Relaxed point defects in GeHf3O8 (I-42m)

Each is one defect in a periodic cell, named by the atoms that it adds and removes. Nearby atoms may have rearranged, and its site needn't be the most stable one. Unless it was free, the lattice is the bulk crystal's, which may come from another functional.

One interstitial Cu atom (CuGe8Hf24O64, charge +3), loosely relaxed in r2SCAN:
97
Lattice="0 10.0002 0 10.0002 0 0 2.5 2.5 -10.2876" pbc="T T T"
Hf 12.491 10.002 -10.279
Hf 10.008 12.484 -10.277
O 8.994 3.926 -9.273
O 4.016 4.01 -9.287
O 11.08 6 -9.275
O 6.133 6.127 -9.28
O 8.859 8.852 -9.277
O 3.931 8.987 -9.274
O 10.995 10.988 -9.281
O 6.007 11.075 -9.276
O 8.664 6.336 -8.796
O 6.34 8.661 -8.802
O 11.457 3.543 -8.721
O 6.461 3.602 -8.716
O 3.606 6.454 -8.717
O 11.396 8.541 -8.7
O 8.549 11.391 -8.701
O 3.549 11.452 -8.723
Ge 7.517 7.516 -8.172
Ge 7.505 2.502 -7.755
Hf 5.014 5.007 -7.763
Ge 2.508 7.497 -7.755
Hf 10 9.994 -7.755
Ge 2.509 2.502 -7.713
Hf 10.039 4.965 -7.742
Hf 4.971 10.033 -7.744
O 6.563 6.571 -6.898
O 8.442 8.451 -6.878
O 3.59 3.584 -6.762
O 11.425 11.418 -6.759
O 8.568 3.544 -6.729
O 11.462 6.439 -6.73
O 3.548 8.562 -6.73
O 6.446 11.457 -6.73
O 6.004 4.049 -6.124
O 11.038 3.97 -6.124
O 4.052 5.997 -6.126
O 10.958 9.009 -6.111
O 3.974 11.034 -6.129
O 9.017 10.953 -6.112
O 9.092 5.912 -6.035
O 5.913 9.092 -6.032
Cu 7.501 7.49 -5.608
Hf 4.969 2.534 -5.175
Hf 10.062 2.462 -5.172
Hf 2.545 4.957 -5.175
Hf 2.473 10.051 -5.174
Hf 7.596 4.775 -5.113
Hf 10.216 7.417 -5.117
Hf 4.789 7.585 -5.118
Hf 7.428 10.204 -5.12
O 6.569 6.557 -4.369
O 8.428 8.416 -4.356
O 3.535 3.524 -4.156
O 1.483 1.471 -4.143
O 6.451 1.596 -4.128
O 8.572 3.376 -4.124
O 1.608 6.44 -4.127
O 3.389 8.56 -4.127
O 8.835 0.938 -3.517
O 3.926 1.087 -3.52
O 1.098 3.913 -3.518
O 6.177 4.026 -3.539
O 8.933 6.05 -3.482
O 4.039 6.165 -3.542
O 0.95 8.822 -3.516
O 6.062 8.919 -3.479
Ge 5.019 5.009 -2.577
Hf 2.518 2.508 -2.532
Hf 7.519 2.475 -2.494
Ge 10.025 4.973 -2.545
Hf 2.488 7.51 -2.496
Hf 7.488 7.479 -2.462
Ge 4.985 10.015 -2.546
Ge 9.984 9.972 -2.535
O 1.054 1.044 -1.569
O 3.962 3.951 -1.593
O 6.096 6.083 -1.623
O 8.902 8.891 -1.585
O 6.061 1.048 -1.537
O 8.959 3.926 -1.538
O 1.058 6.051 -1.538
O 3.936 8.951 -1.539
O 3.514 1.501 -0.971
O 8.539 1.455 -0.976
O 1.509 3.507 -0.971
O 6.5 3.5 -1.001
O 3.511 6.491 -1.004
O 1.465 8.529 -0.977
O 8.505 6.477 -0.938
O 6.486 8.494 -0.937
Hf 2.491 0.016 -0.004
Hf 0.023 2.486 -0.003
Hf 5.041 2.455 -0.017
Hf 7.553 4.944 -0.009
Hf 2.461 5.037 -0.018
Hf 4.949 7.547 -0.009

One interstitial Cu atom (CuGe8Hf24O64, charge -1), loosely relaxed in r2SCAN:
97
Lattice="0 10.0002 0 10.0002 0 0 2.5 2.5 -10.2876" pbc="T T T"
Hf 7.53 5.006 -10.26
Hf 5 7.524 -10.273
Hf 12.466 9.991 -10.282
Hf 7.479 9.95 -10.234
O 8.979 3.872 -9.361
O 11.062 5.997 -9.384
O 3.946 3.94 -9.305
O 3.91 8.966 -9.319
O 9.009 8.963 -9.28
O 6.019 11.055 -9.322
O 11.028 11.053 -9.301
O 6.026 6.034 -9.243
O 8.657 6.249 -8.921
O 6.277 8.651 -8.842
O 6.416 3.555 -8.724
O 11.429 3.569 -8.731
O 3.572 6.422 -8.724
O 11.466 8.597 -8.677
O 3.568 11.418 -8.707
O 8.548 11.419 -8.705
Ge 2.512 2.513 -7.766
Hf 9.97 4.928 -7.817
Hf 5.006 9.989 -7.771
Ge 7.48 2.496 -7.719
Hf 4.948 4.952 -7.7
Ge 2.557 7.513 -7.721
Ge 7.239 7.468 -7.651
Cu 9.654 7.541 -7.696
Hf 10.028 10.153 -7.653
O 11.315 6.524 -6.858
O 3.541 3.56 -6.753
O 8.493 3.693 -6.839
O 3.661 8.551 -6.773
O 6.443 11.352 -6.797
O 11.447 11.495 -6.75
O 6.153 6.229 -6.579
O 8.792 8.894 -6.513
O 5.98 3.866 -6.134
O 10.965 4.049 -6.105
O 3.807 6.013 -6.129
O 8.988 6.032 -6.062
O 6.051 8.931 -6.13
O 4.032 10.973 -6.098
O 8.981 11.235 -6.121
O 11.125 9.06 -6.046
Hf 7.45 5.006 -5.196
Hf 7.567 9.985 -5.195
Hf 4.999 2.459 -5.114
Hf 10.05 2.552 -5.087
Hf 2.466 4.97 -5.098
Hf 4.993 7.44 -5.144
Hf 9.986 7.585 -5.059
Hf 2.562 10.017 -5.096
O 1.536 1.516 -4.151
O 6.528 1.489 -4.198
O 3.486 3.475 -4.157
O 8.482 3.505 -4.203
O 1.509 6.51 -4.178
O 3.472 8.468 -4.166
O 6.51 6.488 -4.122
O 8.45 8.497 -4.082
O 6.054 3.916 -3.563
O 3.946 1.064 -3.496
O 8.961 1.06 -3.544
O 1.07 3.929 -3.498
O 3.941 6.047 -3.536
O 8.94 6.098 -3.503
O 1.03 8.906 -3.481
O 6.025 8.881 -3.534
Hf 7.508 2.468 -2.603
Ge 5 4.971 -2.567
Ge 9.991 5.016 -2.559
Ge 5.003 9.96 -2.555
Hf 2.517 2.494 -2.516
Hf 2.489 7.497 -2.541
Hf 7.475 7.475 -2.536
Ge 9.98 9.997 -2.526
O 6.088 1.009 -1.598
O 1.078 1.051 -1.575
O 3.94 3.936 -1.551
O 8.934 3.926 -1.606
O 1.064 6.053 -1.568
O 3.901 8.948 -1.57
O 6.05 6.005 -1.541
O 8.922 8.928 -1.545
O 6.481 3.456 -1.096
O 3.521 1.494 -0.967
O 8.542 1.453 -1.027
O 1.496 3.508 -0.975
O 3.511 6.486 -1.026
O 8.507 6.463 -0.979
O 1.464 8.508 -0.969
O 6.449 8.473 -0.982
Hf 7.468 4.929 -0.083
Hf 7.498 9.96 -0.064
Hf 0.015 2.485 -0.03
Hf 2.506 9.999 -0.016

One interstitial Cu atom (CuGe8Hf24O64, charge -3), loosely relaxed in r2SCAN:
97
Lattice="0 10.0002 0 10.0002 0 0 2.5 2.5 -10.2876" pbc="T T T"
Hf 5.065 2.5 -10.262
Hf 7.487 4.967 -10.259
Hf 10.003 12.472 -10.265
Hf 2.523 4.957 -10.22
O 3.991 3.889 -9.355
O 6.011 6.034 -9.4
O 8.941 8.942 -9.449
O 11.111 11.016 -9.417
O 8.996 3.958 -9.3
O 11.009 5.992 -9.312
O 3.982 8.9 -9.279
O 6.083 11.003 -9.271
O 6.42 3.658 -8.875
O 3.585 6.281 -8.854
O 11.329 8.588 -8.885
O 8.706 11.353 -8.893
O 11.484 3.52 -8.697
O 8.542 6.414 -8.743
O 6.486 8.502 -8.732
O 3.592 11.374 -8.597
Hf 10.024 9.97 -7.952
Hf 4.998 4.982 -7.847
Hf 5.139 9.842 -7.789
Ge 7.456 2.428 -7.659
Hf 10.009 4.966 -7.726
Ge 2.559 7.536 -7.658
Ge 7.534 7.475 -7.613
Ge 2.514 2.429 -7.543
O 8.926 8.44 -6.954
O 3.479 3.853 -6.871
O 6.516 6.15 -6.905
O 11.021 11.537 -6.925
O 8.674 3.681 -6.705
O 11.302 6.31 -6.709
O 6.442 8.582 -6.254
O 4.03 9.08 -6.257
O 5.839 11.015 -6.276
O 5.944 3.875 -6.153
O 11.063 3.983 -6.094
O 8.906 6.009 -6.133
O 4.047 6.137 -6.133
O 11.226 8.938 -6.091
O 8.678 11.086 -6.066
O 3.369 1.562 -6.036
Hf 9.931 2.622 -5.214
Hf 7.418 4.943 -5.236
Hf 2.55 5.059 -5.229
Hf 10.035 7.349 -5.235
Hf 4.939 2.494 -5.092
Hf 4.979 7.565 -5.089
Cu 9.904 9.947 -5.127
Hf 2.618 9.983 -5.021
Hf 7.257 10.059 -5.049
O 8.496 8.484 -4.28
O 1.408 1.523 -4.176
O 3.417 3.541 -4.163
O 8.413 3.49 -4.154
O 1.552 6.515 -4.155
O 6.551 6.529 -4.245
O 6.433 1.575 -3.989
O 3.499 8.456 -3.988
O 3.924 1.033 -3.559
O 6.025 3.968 -3.562
O 8.996 6.096 -3.573
O 6.012 8.995 -3.59
O 0.968 3.915 -3.545
O 3.946 6.089 -3.549
O 8.852 1.028 -3.435
O 1.108 8.969 -3.428
Hf 2.427 2.524 -2.593
Ge 4.974 5.008 -2.574
Ge 9.964 4.997 -2.554
Hf 7.549 7.47 -2.62
Hf 7.496 2.521 -2.494
Hf 2.483 7.474 -2.498
Ge 4.988 10.027 -2.504
Ge 9.991 10.015 -2.472
O 6.061 6.087 -1.653
O 8.905 3.948 -1.561
O 3.891 3.959 -1.609
O 1.054 6.032 -1.563
O 8.96 8.871 -1.604
O 6.052 1.044 -1.501
O 1.062 1.064 -1.536
O 3.967 8.948 -1.509
O 3.514 1.482 -1.082
O 1.444 3.497 -1.055
O 8.526 6.448 -1.083
O 6.516 8.522 -1.113
O 8.517 1.469 -0.964
O 6.448 3.518 -1.004
O 3.515 6.478 -0.979
O 1.511 8.489 -0.915
Hf 5.05 7.528 -0.062
Hf 2.479 4.939 -0.037
Hf 7.515 4.971 -0.008
Hf 0.007 7.43 -0.003

One interstitial Cu atom (CuGe8Hf24O64, charge -2, atomic moments summing to 0.8 μB), loosely relaxed in r2SCAN:
97
Lattice="0 10.0002 0 10.0002 0 0 2.5 2.5 -10.2876" pbc="T T T"
Hf 9.997 2.531 -10.256
Hf 12.466 5.005 -10.263
Hf 2.527 10 -10.254
Hf 7.542 10.011 -10.278
Hf 5.002 12.472 -10.267
O 3.943 3.946 -9.293
O 8.972 3.999 -9.289
O 10.997 6.027 -9.29
O 3.996 8.974 -9.285
O 6.026 11.005 -9.285
O 11.046 11.049 -9.285
O 5.956 5.963 -9.233
O 9.048 9.049 -9.228
O 6.425 3.538 -8.731
O 11.417 3.576 -8.689
O 3.532 6.431 -8.732
O 11.457 8.585 -8.683
O 3.575 11.42 -8.69
O 8.578 11.458 -8.688
O 8.582 6.424 -8.636
O 6.428 8.589 -8.632
Ge 2.511 2.512 -7.744
Ge 7.492 2.51 -7.734
Hf 4.974 4.977 -7.729
Hf 9.988 5.016 -7.727
Ge 2.507 7.497 -7.728
Ge 7.49 7.49 -7.698
Hf 5.016 9.986 -7.725
Hf 10.027 10.021 -7.725
O 3.553 3.561 -6.759
O 8.546 3.582 -6.758
O 11.44 6.435 -6.756
O 3.584 8.547 -6.754
O 6.439 11.441 -6.753
O 11.446 11.446 -6.768
O 6.431 6.433 -6.731
O 8.573 8.569 -6.746
O 5.982 4.005 -6.174
O 4.007 5.982 -6.169
O 10.978 4.028 -6.097
O 9.023 5.976 -6.075
O 5.98 9.021 -6.072
O 10.995 9.022 -6.099
O 4.029 10.978 -6.099
O 9.026 10.992 -6.102
Hf 10.055 2.488 -5.161
Hf 9.958 7.522 -5.158
Hf 7.534 9.95 -5.162
Hf 2.497 10.045 -5.158
Hf 5.077 2.474 -5.134
Hf 7.512 4.928 -5.138
Hf 2.484 5.064 -5.132
Hf 4.94 7.505 -5.131
O 6.51 1.332 -4.163
O 1.545 1.539 -4.19
O 8.658 3.489 -4.167
O 3.598 3.585 -4.194
O 6.409 6.394 -4.177
O 1.355 6.509 -4.169
O 8.462 8.457 -4.176
O 3.489 8.64 -4.168
O 6.306 3.687 -3.769
O 3.707 6.29 -3.752
O 8.956 1.041 -3.518
O 3.971 1.148 -3.492
O 1.167 3.969 -3.492
O 8.843 6.029 -3.478
O 6.026 8.818 -3.475
O 1.048 8.946 -3.516
Ge 5.008 4.99 -3.015
Hf 7.532 2.464 -2.588
Ge 10.001 4.992 -2.565
Hf 2.473 7.524 -2.586
Ge 5.004 9.992 -2.565
Hf 2.513 2.503 -2.49
Hf 7.494 7.483 -2.478
Ge 10 9.992 -2.513
O 1.075 1.061 -1.566
O 6.071 1.061 -1.577
O 8.935 3.921 -1.579
O 1.072 6.058 -1.576
O 3.928 8.932 -1.574
O 8.932 8.923 -1.556
O 3.742 3.743 -1.509
O 6.262 6.249 -1.497
O 3.514 1.393 -0.951
O 8.547 1.448 -0.972
O 1.39 3.504 -0.954
O 6.534 3.461 -1.024
O 3.47 6.529 -1.008
O 1.457 8.537 -0.97
O 8.612 6.478 -0.932
O 6.487 8.607 -0.934
Cu 4.971 5.022 -0.67
Hf 4.957 2.5 -0.009
Hf 2.476 4.953 -0.006
Hf 7.49 5.038 -0.003

One interstitial Cu atom (CuGe8Hf24O64, atomic moments summing to 0.9 μB), loosely relaxed in r2SCAN:
97
Lattice="0 10.0002 0 10.0002 0 0 2.5 2.5 -10.2876" pbc="T T T"
Hf 7.502 4.988 -10.273
Hf 7.495 9.965 -10.257
Hf 12.484 9.99 -10.273
O 10.996 6.001 -9.363
O 3.948 3.944 -9.301
O 8.977 3.906 -9.343
O 5.996 6.011 -9.282
O 3.945 8.957 -9.297
O 9.016 8.957 -9.306
O 6.018 11.017 -9.308
O 11.023 11.047 -9.304
O 8.523 6.291 -8.809
O 6.348 8.585 -8.783
O 6.414 3.548 -8.723
O 11.43 3.571 -8.723
O 3.556 6.41 -8.73
O 11.474 8.593 -8.682
O 3.565 11.417 -8.707
O 8.548 11.425 -8.712
Ge 2.512 2.511 -7.756
Hf 9.973 4.912 -7.787
Ge 7.482 2.496 -7.726
Hf 4.961 4.961 -7.723
Ge 2.572 7.517 -7.733
Ge 7.328 7.471 -7.687
Cu 9.756 7.535 -7.711
Hf 5.003 9.996 -7.746
Hf 10.009 10.151 -7.677
O 3.551 3.564 -6.755
O 8.512 3.651 -6.812
O 11.376 6.508 -6.828
O 3.621 8.566 -6.75
O 6.427 11.396 -6.782
O 11.439 11.483 -6.756
O 6.264 6.323 -6.694
O 8.627 8.834 -6.667
O 5.973 3.949 -6.114
O 10.972 4.042 -6.104
O 3.905 5.999 -6.116
O 9.007 6.03 -6.078
O 6.021 8.96 -6.124
O 4.02 10.98 -6.099
O 8.991 11.164 -6.106
O 11.02 9.073 -6.036
Hf 7.481 5.001 -5.178
Hf 7.541 9.994 -5.184
Hf 5.001 2.478 -5.126
Hf 10.036 2.54 -5.093
Hf 2.493 4.974 -5.115
Hf 4.993 7.471 -5.138
Hf 2.536 10.008 -5.111
Hf 10.011 7.542 -5.044
O 1.521 1.505 -4.154
O 6.516 1.492 -4.195
O 3.486 3.477 -4.161
O 8.484 3.503 -4.192
O 1.521 6.499 -4.169
O 6.515 6.496 -4.166
O 3.477 8.475 -4.166
O 8.469 8.5 -4.13
O 3.931 1.058 -3.506
O 8.945 1.066 -3.532
O 1.067 3.923 -3.506
O 6.059 3.912 -3.542
O 3.939 6.056 -3.524
O 8.947 6.095 -3.508
O 1.044 8.897 -3.476
O 6.042 8.892 -3.529
Hf 7.494 2.473 -2.587
Ge 4.993 4.969 -2.565
Ge 9.998 5.008 -2.555
Hf 7.484 7.488 -2.552
Ge 4.995 9.967 -2.559
Hf 2.503 2.485 -2.523
Hf 2.502 7.493 -2.529
Ge 9.984 9.997 -2.537
O 1.064 1.046 -1.561
O 6.072 1.021 -1.589
O 3.929 3.931 -1.554
O 8.921 3.94 -1.593
O 1.069 6.048 -1.56
O 6.064 6.015 -1.567
O 3.919 8.932 -1.561
O 8.921 8.934 -1.556
O 3.509 1.477 -0.973
O 8.523 1.469 -1.01
O 1.473 3.502 -0.98
O 6.467 3.47 -1.046
O 3.521 6.473 -0.995
O 8.521 6.477 -0.991
O 1.474 8.497 -0.961
O 6.463 8.478 -0.985
Hf 7.482 4.964 -0.114
Hf 7.494 9.973 -0.056
Hf 9.993 2.488 -0.009
Hf 2.492 4.998 -0.002
Hf 2.5 9.987 -0.003

One interstitial Cu atom (CuGe8Hf24O64, charge +2, atomic moments summing to 1 μB), loosely relaxed in r2SCAN:
97
Lattice="0 10.0002 0 10.0002 0 0 2.5 2.5 -10.2876" pbc="T T T"
Hf 12.487 10.005 -10.276
Hf 10.011 12.48 -10.277
O 8.994 3.935 -9.28
O 4.018 4.011 -9.294
O 11.07 6.002 -9.282
O 6.105 6.098 -9.333
O 8.884 8.877 -9.316
O 3.942 8.987 -9.281
O 10.994 10.988 -9.285
O 6.009 11.064 -9.282
O 8.649 6.352 -8.789
O 6.358 8.644 -8.791
O 11.457 3.545 -8.719
O 6.463 3.597 -8.719
O 3.603 6.456 -8.72
O 11.402 8.541 -8.703
O 8.548 11.396 -8.703
O 3.552 11.45 -8.72
Ge 7.522 7.518 -8.095
Hf 5.037 5.031 -7.761
Hf 9.983 9.976 -7.751
Ge 2.51 2.503 -7.709
Ge 7.506 2.503 -7.748
Hf 10.033 4.972 -7.741
Ge 2.509 7.499 -7.748
Hf 4.978 10.026 -7.742
O 6.516 6.517 -6.92
O 8.502 8.502 -6.892
O 3.593 3.586 -6.766
O 11.428 11.421 -6.758
O 8.568 3.554 -6.736
O 11.456 6.44 -6.736
O 3.56 8.562 -6.736
O 6.447 11.45 -6.736
O 6.002 4.037 -6.12
O 11.03 3.979 -6.122
O 4.042 5.994 -6.12
O 10.974 9.014 -6.106
O 3.986 11.023 -6.122
O 9.022 10.967 -6.106
O 9.079 5.929 -6.044
O 5.934 9.075 -6.044
Cu 7.501 7.487 -5.566
Hf 4.979 2.529 -5.168
Hf 10.054 2.473 -5.162
Hf 2.538 4.969 -5.168
Hf 2.482 10.044 -5.163
Hf 7.566 4.817 -5.109
Hf 10.176 7.452 -5.112
Hf 4.829 7.557 -5.112
Hf 7.461 10.165 -5.113
O 6.523 6.513 -4.291
O 8.47 8.46 -4.277
O 1.494 1.484 -4.151
O 3.515 3.506 -4.173
O 6.466 1.567 -4.137
O 8.551 3.404 -4.135
O 1.577 6.456 -4.137
O 3.414 8.542 -4.137
O 8.867 0.987 -3.51
O 3.928 1.079 -3.521
O 1.089 3.917 -3.521
O 6.139 3.977 -3.538
O 8.926 6.049 -3.484
O 3.987 6.13 -3.538
O 0.997 8.857 -3.51
O 6.059 8.915 -3.484
Ge 5.013 5.004 -2.585
Hf 2.515 2.506 -2.537
Hf 7.516 2.477 -2.504
Ge 10.019 4.978 -2.547
Hf 2.487 7.507 -2.505
Hf 7.49 7.481 -2.483
Ge 4.988 10.008 -2.547
Ge 9.989 9.978 -2.538
O 1.057 1.048 -1.565
O 3.951 3.943 -1.609
O 6.086 6.075 -1.625
O 8.914 8.905 -1.574
O 6.063 1.048 -1.545
O 8.953 3.926 -1.545
O 1.058 6.054 -1.546
O 3.934 8.945 -1.545
O 3.518 1.489 -0.981
O 8.533 1.46 -0.971
O 1.496 3.51 -0.982
O 6.498 3.502 -1
O 3.511 6.49 -1.001
O 1.469 8.524 -0.972
O 8.51 6.478 -0.95
O 6.486 8.5 -0.949
Hf 2.488 0.015 -0.001
Hf 0.022 2.483 0
Hf 5.033 2.463 -0.021
Hf 2.47 5.026 -0.022
Hf 7.541 4.957 -0.014
Hf 4.963 7.535 -0.013

One interstitial Cu atom (CuGe18Hf54O144, charge +1), relaxed in r2SCAN:
217
Lattice="-7.5001 -7.5001 -10.2876 -7.5001 7.5001 -10.2876 7.5001 -7.5001 -10.2876" pbc="T T T"
O -8.562 -6.432 -29.294
Ge -7.49 -7.49 -28.311
O -6.427 -6.424 -27.342
Hf -5.004 -7.5 -25.719
Hf -7.498 -5.003 -25.717
O -3.5 -8.497 -24.756
O -6.513 -6.514 -24.753
O -8.486 -3.497 -24.751
O -3.484 -3.491 -24.756
O -3.932 -6.078 -24.096
O -11.066 -3.921 -24.09
O -6.069 -3.933 -24.095
Hf -2.509 -7.515 -23.134
Ge -5.007 -5.011 -23.136
Hf -12.496 -2.496 -23.123
Hf -7.495 -2.502 -23.121
Hf -2.491 -2.487 -23.134
O -3.927 -3.951 -22.156
O -3.944 -8.947 -22.145
O -6.069 -6.068 -22.141
O -8.933 -3.942 -22.144
O -1.479 -13.51 -21.559
O -1.487 -8.518 -21.561
O -3.537 -6.499 -21.571
O -11.479 -3.513 -21.56
O -6.475 -3.521 -21.563
O -1.463 -3.502 -21.572
O -13.51 -1.481 -21.553
O -8.515 -1.483 -21.558
O -3.513 -1.484 -21.56
Hf -2.499 -5 -20.684
Hf -0.001 -12.5 -20.569
Hf -2.501 -10.015 -20.593
Hf -5.018 -7.508 -20.574
Hf -7.516 -4.996 -20.586
Hf -10.003 -2.497 -20.577
Hf -4.997 -2.498 -20.583
Hf -7.5 -0.002 -20.571
O -1.485 -11.484 -19.594
O -3.524 -8.536 -19.603
O -6.49 -6.472 -19.582
O -1.518 -6.49 -19.619
O -8.531 -3.515 -19.598
O -3.481 -3.512 -19.619
O -11.48 -1.479 -19.592
O -6.478 -1.481 -19.595
O -1.477 -1.465 -19.602
O 1.064 -11.069 -19.004
O -1.058 -8.954 -19.003
O -4.003 -6.071 -18.982
O 1.109 -6.081 -19.04
O -6.108 -3.923 -19.04
O -0.995 -3.932 -18.984
O -8.939 -1.059 -19.005
O 1.064 -1.066 -19.005
O -3.943 -1.046 -19.003
O -11.063 1.063 -19.004
O -6.065 1.068 -19.004
Ge 0.012 -10.011 -18.008
Hf -2.489 -7.627 -18.032
Ge -5.134 -5.008 -18.033
Ge 0.135 -4.995 -18.033
Hf -12.481 -2.486 -18.022
Hf -7.523 -2.487 -18.032
Hf -2.514 -2.37 -18.03
Ge -10 0.005 -18.016
Ge -5.013 0.011 -18.007
Cu -2.498 -4.995 -17.933
O -1.069 -11.079 -17.057
O -3.929 -8.94 -17.064
O 1.079 -8.926 -17.058
O -0.966 -6.1 -17.097
O -8.931 -3.929 -17.06
O -4.038 -3.898 -17.097
O -11.074 -1.068 -17.059
O -6.08 -1.075 -17.059
O -1.072 -1.059 -17.063
O -8.928 1.074 -17.056
O -3.932 1.08 -17.057
O -6.108 -6.093 -17.028
O 1.105 -3.907 -17.027
O 1.508 -11.509 -16.396
O -6.502 -8.495 -16.391
O -1.494 -8.515 -16.389
O -3.437 -6.515 -16.354
O 1.528 -6.503 -16.399
O -11.502 -3.489 -16.389
O -6.53 -3.498 -16.398
O -1.566 -3.485 -16.353
O -8.498 -1.504 -16.394
O -3.509 -1.483 -16.39
O 1.5 -1.506 -16.391
O -11.511 1.507 -16.393
O -6.508 1.507 -16.395
O -1.511 1.51 -16.389
Hf -2.497 -10.015 -15.416
Hf 2.509 -10.008 -15.432
Hf -4.995 -7.498 -15.425
Hf 0.025 -7.509 -15.434
Hf -7.512 -5.007 -15.416
Hf 2.511 -4.995 -15.415
Hf -9.999 -2.499 -15.43
Hf -5.026 -2.492 -15.434
Hf -0.006 -2.504 -15.424
Hf -7.51 0.006 -15.432
Hf -2.503 0.015 -15.415
Hf -10 2.499 -15.435
Hf -5.003 2.503 -15.43
Hf -2.499 -5.002 -15.27
O -4.002 -9.002 -14.466
O 1 -9.016 -14.469
O -5.981 -5.988 -14.461
O 4.017 -5.994 -14.466
O -9.017 -4.007 -14.466
O 0.98 -4.013 -14.461
O -6.001 -0.985 -14.469
O -0.999 -0.999 -14.466
O -9.017 0.989 -14.469
O -4.015 0.996 -14.464
O -5.989 4.013 -14.466
O -0.963 -6.009 -14.443
O -4.036 -3.992 -14.444
O -6.416 -8.564 -13.801
O -1.421 -8.577 -13.801
O 3.58 -8.574 -13.804
O -8.563 -6.421 -13.802
O -3.552 -6.41 -13.773
O 1.441 -6.433 -13.801
O -6.44 -3.568 -13.802
O -1.448 -3.592 -13.772
O 3.563 -3.581 -13.802
O -8.58 -1.428 -13.804
O -3.579 -1.424 -13.801
O 1.415 -1.437 -13.801
O -6.432 1.432 -13.808
O -1.436 1.42 -13.802
O -8.569 3.576 -13.809
Ge -7.493 -7.495 -12.846
Ge -2.484 -7.509 -12.831
Ge 2.509 -7.506 -12.841
Hf -5.017 -4.996 -12.813
Hf 0.017 -5.005 -12.812
Hf 5 -5.001 -12.836
Ge -7.508 -2.495 -12.842
Ge -2.516 -2.492 -12.831
Ge 2.493 -2.506 -12.846
Hf -5.006 0.001 -12.834
Hf -0.005 -0.005 -12.836
Ge -7.494 2.51 -12.849
Ge -2.501 2.5 -12.843
O -3.56 -8.561 -11.851
O 1.445 -8.569 -11.855
O -6.435 -6.435 -11.85
O 3.571 -6.444 -11.853
O -8.571 -3.557 -11.853
O -6.445 -1.432 -11.855
O -1.441 -1.44 -11.851
O -3.568 1.441 -11.857
O -8.573 1.45 -11.869
O -6.431 3.566 -11.853
O -1.432 -6.439 -11.842
O -3.569 -3.562 -11.842
O 1.436 -3.566 -11.85
O -3.985 -6.014 -11.258
O 1.025 -6.024 -11.262
O -6.025 -3.977 -11.262
O -1.015 -3.988 -11.258
O 3.979 -3.99 -11.272
O -3.985 -1.018 -11.27
O 1.009 -1.02 -11.266
O -6.025 1.019 -11.276
O -1.022 1.012 -11.272
Hf -4.997 -7.495 -10.283
Hf 5.001 -7.485 -10.306
Hf -2.5 -5.001 -10.278
Hf 2.501 -5.001 -10.281
Hf -5 -2.499 -10.283
Hf -0.003 -2.506 -10.283
Hf -7.503 -0.004 -10.296
Hf -2.497 -0.004 -10.29
Hf -4.984 2.494 -10.299
Hf -7.483 5.006 -10.286
O -6.021 -6.021 -9.299
O -1.017 -6.02 -9.301
O 3.985 -6.016 -9.307
O -3.984 -3.981 -9.301
O 1.021 -3.98 -9.299
O -6.023 -1.022 -9.307
O -1.021 -1.023 -9.305
O -3.97 1.013 -9.311
O -6.01 3.97 -9.294
O -1.438 -3.565 -8.717
O 3.561 -3.568 -8.719
O -3.562 -1.443 -8.718
O 1.435 -1.435 -8.718
O -1.436 1.436 -8.718
O -3.564 3.562 -8.718
Hf -4.995 -5.001 -7.738
Hf -0.006 -5 -7.738
Hf 5 -5 -7.738
Ge -2.501 -2.507 -7.728
Ge 2.49 -2.51 -7.736
Hf -4.977 -0.015 -7.745
Hf -0.02 -0.015 -7.734
Ge -2.5 2.499 -7.733
O -3.573 -3.576 -6.768
O 1.426 -3.576 -6.768
O -1.427 -1.434 -6.772
O -3.57 1.426 -6.772
O -0.99 -4.009 -6.105
O 4.01 -4.01 -6.102
O -4.004 -0.998 -6.107
O -1 0.987 -6.102
Hf 0.003 -2.501 -5.144
Hf -2.502 -0.002 -5.143
O -1.501 -1.504 -4.181
O -1.056 -1.054 -1.57
